Relaxed crystal structures

NaFe3(SO4)2(OH)6 (C2), relaxed in r2SCAN+U:
{"group": "C2", "cell": {"a": 11.781, "b": 7.343, "c": 6.936, "beta": 121.19}, "sites": [["Na", "2a", 0, 0, 0], ["Fe", "2b", 0, 0.9811, 0.5], ["Fe", "4c", 0.249, 0.7322, 0.9999], ["H", "4c", 0.012, 0.6879, 0.6937], ["H", "4c", 0.0126, 0.2781, 0.6919], ["H", "4c", 0.193, 0.4824, 0.7183], ["S", "4c", 0.1868, 0.4818, 0.3141], ["O", "4c", 0.0691, 0.1704, 0.7434], ["O", "4c", 0.07, 0.7943, 0.7421], ["O", "4c", 0.0979, 0.4827, 0.4036], ["O", "4c", 0.1613, 0.3164, 0.1744], ["O", "4c", 0.1615, 0.647, 0.1741], ["O", "4c", 0.1734, 0.9817, 0.4956], ["O", "4c", 0.2426, 0.4825, 0.8828]]}

Pb2FeNbO6 (R3), relaxed in r2SCAN+U:
{"group": "R3", "cell": {"a": 5.674, "c": 14.028}, "sites": [["Pb", "3a", 0, 0, 0.277], ["Pb", "3a", 0, 0, 0.7723], ["Fe", "3a", 0, 0, 0.0109], ["Nb", "3a", 0, 0, 0.5089], ["O", "9b", 0.1977, 0.3464, 0.0788], ["O", "9b", 0.8154, 0.6705, 0.9114]]}

K2Ba2FeNb3O12 (R3m), relaxed in r2SCAN+U:
{"group": "R3m", "cell": {"a": 11.425, "c": 13.996}, "sites": [["Fe", "3a", 0, 0, 0.0035], ["Fe", "3a", 0, 0, 0.5033], ["Nb", "9b", 0.8352, 0.1648, 0.1733], ["Nb", "9b", 0.1686, 0.8314, 0.3399], ["Ba", "3a", 0, 0, 0.2548], ["Ba", "9b", 0.1668, 0.8332, 0.5878], ["K", "3a", 0, 0, 0.7545], ["K", "9b", 0.8334, 0.1666, 0.421], ["O", "9b", 0.9141, 0.0859, 0.0876], ["O", "9b", 0.0857, 0.9143, 0.9159], ["O", "9b", 0.9141, 0.0859, 0.5876], ["O", "9b", 0.0857, 0.9143, 0.416], ["O", "18c", 0.2503, 0.2497, 0.2519], ["O", "18c", 0.0837, 0.4164, 0.4186]]}

Rb2Ba2FeNb3O12 (R3m), relaxed in r2SCAN+U:
{"group": "R3m", "cell": {"a": 11.503, "c": 14.099}, "sites": [["Fe", "3a", 0, 0, 0.0055], ["Fe", "3a", 0, 0, 0.505], ["Nb", "9b", 0.8359, 0.1641, 0.1748], ["Nb", "9b", 0.1693, 0.8307, 0.3414], ["Ba", "3a", 0, 0, 0.2559], ["Ba", "9b", 0.1669, 0.8331, 0.5883], ["Rb", "3a", 0, 0, 0.7544], ["Rb", "9b", 0.8334, 0.1666, 0.4206], ["O", "9b", 0.914, 0.086, 0.0867], ["O", "9b", 0.0864, 0.9136, 0.9145], ["O", "9b", 0.914, 0.086, 0.587], ["O", "9b", 0.0863, 0.9137, 0.4145], ["O", "18c", 0.2505, 0.2492, 0.2506], ["O", "18c", 0.084, 0.4161, 0.4172]]}

CsRb3Ba4Fe2Nb6O24 (R3m), relaxed in r2SCAN+U:
{"group": "R3m", "cell": {"a": 11.555, "c": 14.128}, "sites": [["Fe", "3a", 0, 0, 0.0097], ["Fe", "3a", 0, 0, 0.4986], ["Nb", "9b", 0.8367, 0.1633, 0.1757], ["Nb", "9b", 0.169, 0.831, 0.341], ["Ba", "3a", 0, 0, 0.2557], ["Ba", "9b", 0.1667, 0.8333, 0.5882], ["Cs", "3a", 0, 0, 0.7538], ["Rb", "9b", 0.8334, 0.1666, 0.4205], ["O", "9b", 0.9146, 0.0854, 0.0856], ["O", "9b", 0.0885, 0.9115, 0.9149], ["O", "9b", 0.9118, 0.0882, 0.5865], ["O", "9b", 0.085, 0.915, 0.4148], ["O", "18c", 0.2484, 0.247, 0.2502], ["O", "18c", 0.081, 0.412, 0.4167]]}

Ba3BiFeTi3O12 (R3m), relaxed in r2SCAN+U:
{"group": "R3m", "cell": {"a": 11.351, "c": 7.01}, "sites": [["Fe", "3a", 0, 0, 0.04], ["Ti", "9b", 0.4925, 0.5075, 0.022], ["Bi", "3a", 0, 0, 0.6011], ["Ba", "9b", 0.5008, 0.4992, 0.5158], ["O", "9b", 0.0871, 0.9129, 0.17], ["O", "9b", 0.9198, 0.0802, 0.8185], ["O", "18c", 0.248, -0.0049, 0.5049]]}

KBa7Fe2Ti3Nb3O24 (R3m), relaxed in r2SCAN+U:
{"group": "R3m", "cell": {"a": 11.417, "c": 14.002}, "sites": [["Fe", "3a", 0, 0, 0.0005], ["Fe", "3a", 0, 0, 0.4988], ["Nb", "9b", 0.83, 0.17, 0.1634], ["Ti", "9b", 0.1661, 0.8339, 0.3286], ["Ba", "3a", 0, 0, 0.2527], ["Ba", "9b", 0.1639, 0.8361, 0.5815], ["K", "3a", 0, 0, 0.7458], ["Ba", "9b", 0.8356, 0.1644, 0.4168], ["O", "9b", 0.915, 0.085, 0.0877], ["O", "9b", 0.0862, 0.9138, 0.9187], ["O", "9b", 0.9125, 0.0875, 0.5872], ["O", "9b", 0.0859, 0.9141, 0.4166], ["O", "18c", 0.2493, 0.2506, 0.2524], ["O", "18c", 0.081, 0.4157, 0.419]]}

Fe(IO3)3 (P63), relaxed in r2SCAN+U:
{"group": "P6_3", "cell": {"a": 9.282, "c": 5.259}, "sites": [["Fe", "2b", "1/3", "2/3", 0.088], ["I", "6c", 0.3358, 0.3146, -0.0522], ["O", "6c", 0.2229, 0.1732, 0.6967], ["O", "6c", 0.5462, 0.4198, 0.8036], ["O", "6c", 0.2884, 0.4769, 0.8567]]}

NaBa7Fe2Ti3Nb3O24 (R3m), relaxed in r2SCAN+U:
{"group": "R3m", "cell": {"a": 11.392, "c": 14.004}, "sites": [["Fe", "3a", 0, 0, 0.0001], ["Fe", "3a", 0, 0, 0.4986], ["Nb", "9b", 0.8288, 0.1712, 0.1629], ["Ti", "9b", 0.1662, 0.8338, 0.3283], ["Ba", "3a", 0, 0, 0.2518], ["Ba", "9b", 0.1643, 0.8357, 0.5813], ["Na", "3a", 0, 0, 0.7239], ["Ba", "9b", 0.8355, 0.1645, 0.4168], ["O", "9b", 0.9146, 0.0854, 0.0882], ["O", "9b", 0.0861, 0.9139, 0.9197], ["O", "9b", 0.914, 0.086, 0.5888], ["O", "9b", 0.0861, 0.9139, 0.4165], ["O", "18c", 0.2501, 0.2519, 0.2524], ["O", "18c", 0.0831, 0.4171, 0.419]]}

KBa7Fe2Ti3Nb3O24 (R3m), relaxed in r2SCAN+U:
{"group": "R3m", "cell": {"a": 5.705, "c": 56.015}, "sites": [["Nb", "3a", 0, 0, 0], ["Fe", "3a", 0, 0, 0.126], ["Ti", "3a", 0, 0, 0.2475], ["Fe", "3a", 0, 0, 0.375], ["Nb", "3a", 0, 0, 0.5005], ["Ti", "3a", 0, 0, 0.6227], ["Nb", "3a", 0, 0, 0.7506], ["Ti", "3a", 0, 0, 0.8743], ["Ba", "3a", 0, 0, 0.063], ["K", "3a", 0, 0, 0.1882], ["Ba", "3a", 0, 0, 0.3118], ["Ba", "3a", 0, 0, 0.4381], ["Ba", "3a", 0, 0, 0.5627], ["Ba", "3a", 0, 0, 0.6877], ["Ba", "3a", 0, 0, 0.8134], ["Ba", "3a", 0, 0, 0.9372], ["O", "9b", 0.1644, 0.8356, 0.0212], ["O", "9b", 0.171, 0.829, 0.1476], ["O", "9b", 0.1695, 0.8305, 0.2719], ["O", "9b", 0.1689, 0.8311, 0.3972], ["O", "9b", 0.1692, 0.8308, 0.5225], ["O", "9b", 0.1674, 0.8326, 0.6466], ["O", "9b", 0.1648, 0.8352, 0.7719], ["O", "9b", 0.1675, 0.8325, 0.8973]]}

KBa7Fe2Ti3Nb3O24 (P3m1), relaxed in r2SCAN+U:
{"group": "P3m1", "cell": {"a": 5.752, "c": 18.789}, "sites": [["Ba", "1a", 0, 0, 0], ["Ba", "1b", "1/3", "2/3", 0.1122], ["K", "1c", "2/3", "1/3", 0.2511], ["Ba", "1a", 0, 0, 0.3886], ["Ba", "1b", "1/3", "2/3", 0.5011], ["Ba", "1a", 0, 0, 0.6167], ["Ba", "1c", "2/3", "1/3", 0.7498], ["Ba", "1b", "1/3", "2/3", 0.8842], ["Fe", "1c", "2/3", "1/3", 0.0758], ["Nb", "1a", 0, 0, 0.1896], ["Nb", "1b", "1/3", "2/3", 0.3117], ["Fe", "1c", "2/3", "1/3", 0.4255], ["Ti", "1c", "2/3", "1/3", 0.5657], ["Ti", "1b", "1/3", "2/3", 0.684], ["Nb", "1a", 0, 0, 0.8098], ["Ti", "1c", "2/3", "1/3", 0.9359], ["O", "3d", 0.5153, 0.4847, -0.0011], ["O", "3d", 0.8388, 0.1612, 0.1293], ["O", "3d", 0.1667, 0.8333, 0.2517], ["O", "3d", 0.4944, 0.5056, 0.3739], ["O", "3d", 0.818, 0.182, 0.5043], ["O", "3d", 0.4963, 0.5037, 0.6303], ["O", "3d", 0.1658, 0.8342, 0.7517], ["O", "3d", 0.8351, 0.1649, 0.8732]]}
